Relaxed structures: Pm-3m CuAu3(100) on Fm-3m PaN(100)

4 cells of CuAu3(100) on 5 of PaN(100), with [001] along [01-3]; the film is strained by −2.4% and −2.4% in the plane and +3.7% along its normal. The learned potential PET-MAD placed the film on the substrate, for up to three pairs of terminations. DFT then relaxed up to 6 Å on each side of the interface, with the rest of the substrate held and the rest of the film rigid, and the same atoms of each slab alone.

The interface (36 Au, 12 Cu, 25 N and 25 Pa atoms), relaxed in r2SCAN+rVV10:
98
Lattice="3.4898 6.9796 0 -6.9796 3.4898 0 0 0 36" pbc="T T F"
N -1.776 1.745 6.542
N -5.266 5.235 6.542
N -1.776 5.235 6.542
N 1.714 5.235 6.542
N -1.776 8.725 6.542
Pa -3.498 3.482 6.618
Pa -0.008 3.482 6.618
Pa -3.498 6.972 6.618
Pa -0.008 6.972 6.618
Pa 3.482 6.972 6.618
N -3.5 3.489 8.909
N -0.011 3.489 8.909
N -3.5 6.979 8.909
N -0.011 6.979 8.909
N 3.479 6.979 8.909
Pa -1.746 1.738 9.001
Pa -5.236 5.227 9.001
Pa -1.747 5.227 9.001
Pa 1.743 5.227 9.001
Pa -1.747 8.717 9.001
Pa 0 0 11.451
N -1.745 1.745 11.451
Pa -3.49 3.49 11.451
Pa 0 3.49 11.451
N -5.235 5.235 11.451
N -1.745 5.235 11.451
N 1.745 5.235 11.451
Pa -3.49 6.98 11.451
Pa 0 6.98 11.451
N -1.745 8.725 11.451
Pa -1.754 1.75 13.879
Pa -5.237 5.237 13.882
Pa -1.755 5.231 13.884
Pa 1.735 5.235 13.921
Pa -1.755 8.73 13.874
N 0.002 0.005 13.973
N -3.5 3.492 14.046
N -0.016 3.489 13.956
N -3.49 6.967 13.976
N -0.006 6.994 13.964
N -1.8 1.787 16.143
N -5.173 5.09 16.139
N -1.929 5.232 16.135
N -1.662 8.78 16.114
Pa -0.067 0.057 16.436
Pa 0.052 3.454 16.438
Pa -0.072 6.924 16.424
Pa -3.481 7.046 16.446
Pa -3.493 3.469 16.534
N 1.692 5.286 16.494
Cu 1.671 5.266 18.62
Au -1.19 4.4 18.902
Au -4.735 5.995 18.892
Au -2.597 9.476 18.928
Au 0.549 8.051 18.964
Cu -0.342 1.805 19.073
Cu -1.999 6.917 19.102
Cu -3.722 3.541 19.381
Au 2.349 6.907 20.8
Au 0.587 3.498 21.019
Au -0.239 6.097 20.98
Au -3.79 7.819 20.954
Au -5.552 4.349 21.142
Au -1.988 2.584 21.206
Au -2.879 5.249 21.151
Au -1.151 8.688 21.279
Cu 1.455 5.185 23.062
Au -3.021 9.579 23.139
Cu -0.268 1.736 23.152
Cu -3.786 3.471 23.207
Au -1.117 4.381 23.167
Au -4.658 6.127 23.151
Cu -2.039 6.967 23.172
Au 0.666 7.739 23.158
Au -2.032 2.595 25.229
Au 0.587 3.467 25.228
Au -5.522 4.34 25.229
Au -2.903 5.212 25.228
Au -0.287 6.084 25.229
Au 2.332 6.957 25.228
Au -3.777 7.829 25.229
Au -1.158 8.702 25.228
Cu -0.285 1.724 27.325
Cu -3.775 3.469 27.325
Au -1.156 4.339 27.288
Cu 1.46 5.214 27.325
Au -4.645 6.084 27.288
Cu -2.03 6.958 27.325
Au 0.589 7.829 27.288
Au -2.901 9.574 27.288
Au -2.027 2.592 29.352
Au 0.59 3.465 29.352
Au -5.517 4.337 29.352
Au -2.9 5.21 29.352
Au -0.283 6.082 29.352
Au 2.335 6.955 29.352
Au -3.772 7.827 29.352
Au -1.155 8.699 29.352

The strained slab of Pm-3m CuAu3(100) alone (36 Au and 12 Cu atoms), relaxed in r2SCAN+rVV10:
48
Lattice="3.4898 6.9796 0 -6.9796 3.4898 0 0 0 24" pbc="T T F"
Au -1.437 4.347 6.825
Au -4.926 6.092 6.825
Au 0.308 7.837 6.825
Au -3.182 9.582 6.825
Cu -0.564 1.73 7.007
Cu -4.054 3.475 7.007
Cu 1.181 5.22 7.007
Cu -2.309 6.964 7.007
Au -2.309 2.602 8.928
Au 0.308 3.474 8.928
Au -5.799 4.347 8.928
Au -3.182 5.219 8.928
Au -0.564 6.092 8.928
Au 2.053 6.964 8.928
Au -4.054 7.837 8.928
Au -1.437 8.709 8.928
Cu -0.565 1.73 11.01
Cu -4.055 3.475 11.01
Au -1.437 4.347 11.014
Cu 1.18 5.22 11.01
Au -4.927 6.092 11.014
Cu -2.31 6.965 11.01
Au 0.308 7.837 11.014
Au -3.182 9.582 11.014
Au -2.309 2.602 13.084
Au 0.309 3.475 13.084
Au -5.799 4.347 13.084
Au -3.181 5.219 13.084
Au -0.564 6.092 13.084
Au 2.054 6.964 13.084
Au -4.054 7.837 13.084
Au -1.436 8.709 13.084
Au -1.433 4.347 15.143
Au -4.923 6.092 15.143
Au 0.311 7.837 15.143
Au -3.178 9.581 15.143
Cu -0.563 1.731 15.181
Cu -4.053 3.476 15.181
Cu 1.182 5.221 15.181
Cu -2.308 6.966 15.181
Au -2.305 2.6 17.208
Au 0.312 3.472 17.208
Au -5.795 4.345 17.208
Au -3.177 5.217 17.208
Au -0.56 6.09 17.208
Au 2.057 6.962 17.208
Au -4.05 7.834 17.208
Au -1.432 8.707 17.208

The interface (36 Au, 12 Cu, 25 N and 25 Pa atoms), relaxed in r2SCAN+rVV10:
98
Lattice="3.4898 6.9796 0 -6.9796 3.4898 0 0 0 38.4" pbc="T T F"
N -1.776 1.745 7.65
N -5.266 5.235 7.65
N -1.776 5.235 7.65
N 1.714 5.235 7.65
N -1.776 8.725 7.65
Pa -3.498 3.482 7.726
Pa -0.008 3.482 7.726
Pa -3.498 6.972 7.726
Pa -0.008 6.972 7.726
Pa 3.482 6.972 7.726
N -3.5 3.489 10.017
N -0.011 3.489 10.017
N -3.5 6.979 10.017
N -0.011 6.979 10.017
N 3.479 6.979 10.017
Pa -1.746 1.738 10.109
Pa -5.236 5.227 10.109
Pa -1.747 5.227 10.109
Pa 1.743 5.227 10.109
Pa -1.747 8.717 10.109
Pa 0 0 12.56
N -1.745 1.745 12.56
Pa -3.49 3.49 12.56
Pa 0 3.49 12.56
N -5.235 5.235 12.56
N -1.745 5.235 12.56
N 1.745 5.235 12.56
Pa -3.49 6.98 12.56
Pa 0 6.98 12.56
N -1.745 8.725 12.56
Pa -1.743 1.741 14.993
Pa -5.24 5.234 14.993
Pa -1.744 5.236 14.99
Pa 1.751 5.238 14.993
Pa -1.747 8.731 14.993
N -3.487 3.486 15.132
N 0.006 3.492 15.132
N -3.493 6.978 15.131
N 0 6.985 15.131
N -6.978 3.49 15.154
N -1.814 1.751 17.238
N 1.742 5.165 17.237
N -5.23 5.304 17.237
N -1.676 8.723 17.237
N -1.743 5.234 17.25
Pa -3.507 3.518 17.602
Pa -0.026 3.473 17.602
Pa -3.46 6.999 17.602
Pa 0.019 6.952 17.601
Pa 0.001 0.001 17.66
Au 0.451 1.953 20.196
Au -5.028 3.041 20.196
Au -2.097 3.261 20.227
Au 0.232 4.885 20.226
Au -3.721 5.59 20.226
Au -1.392 7.214 20.224
Au 1.539 7.433 20.195
Au -3.941 8.521 20.195
Au 0 0.002 22.321
Au -3.49 1.747 22.261
Au 1.745 3.492 22.261
Au -1.744 5.238 22.291
Cu -0.845 2.607 22.529
Cu -4.374 4.338 22.529
Cu 0.885 6.137 22.529
Cu -2.644 7.867 22.528
Au 0.862 1.758 24.446
Au -5.223 2.631 24.446
Au -2.6 3.484 24.424
Au 0.009 4.381 24.424
Au -3.498 6.093 24.424
Au -0.888 6.991 24.425
Au 1.735 7.843 24.446
Au -4.35 8.716 24.447
Au 0.001 0.002 26.51
Au -3.489 1.747 26.51
Cu -0.874 2.621 26.527
Au 1.746 3.492 26.51
Cu -4.364 4.365 26.527
Au -1.744 5.237 26.51
Cu 0.871 6.11 26.527
Cu -2.619 7.855 26.527
Au -1.741 0.875 28.6
Au -5.231 2.62 28.6
Au -2.614 3.492 28.599
Au 0.004 4.365 28.6
Au -6.104 5.237 28.599
Au -3.486 6.11 28.6
Au -0.869 6.982 28.599
Au -4.359 8.727 28.599
Cu -0.867 2.621 30.521
Cu -4.356 4.366 30.521
Cu 0.878 6.111 30.521
Cu -2.612 7.856 30.521
Au -3.486 1.746 30.74
Au -6.975 3.491 30.74
Au -1.741 5.236 30.74
Au -5.231 6.981 30.74

The strained slab of Pm-3m CuAu3(100) alone (36 Au and 12 Cu atoms), relaxed in r2SCAN+rVV10:
48
Lattice="3.4898 6.9796 0 -6.9796 3.4898 0 0 0 24" pbc="T T F"
Au 0.441 1.965 6.783
Au -5.018 3.053 6.783
Au -2.185 3.279 6.783
Au 0.217 4.798 6.784
Au -3.706 5.68 6.783
Au -1.304 7.2 6.783
Au 1.529 7.425 6.783
Au -3.93 8.514 6.783
Au 0.001 0.006 8.793
Au -3.489 1.75 8.793
Au 1.746 3.495 8.793
Au -1.744 5.241 8.793
Cu -0.871 2.624 8.973
Cu -4.361 4.367 8.973
Cu 0.874 6.112 8.973
Cu -2.616 7.859 8.973
Au 0.865 1.755 10.927
Au -5.228 2.632 10.927
Au -2.607 3.49 10.927
Au 0.007 4.377 10.927
Au -3.493 6.103 10.927
Au -0.88 6.99 10.927
Au 1.742 7.848 10.927
Au -4.351 8.725 10.927
Au 0.002 0.006 12.997
Au -3.487 1.751 12.997
Cu -0.873 2.624 13.014
Au 1.747 3.496 12.997
Cu -4.363 4.369 13.014
Au -1.743 5.241 12.997
Cu 0.872 6.114 13.014
Cu -2.618 7.859 13.014
Au -1.74 0.879 15.087
Au -5.229 2.624 15.087
Au -2.613 3.496 15.086
Au 0.005 4.368 15.087
Au -6.103 5.241 15.086
Au -3.485 6.113 15.087
Au -0.868 6.986 15.086
Au -4.358 8.731 15.086
Cu -0.866 2.624 17.008
Cu -4.355 4.369 17.008
Cu 0.879 6.114 17.008
Cu -2.61 7.859 17.008
Au -3.484 1.75 17.227
Au -6.974 3.495 17.227
Au -1.74 5.239 17.227
Au -5.229 6.984 17.227
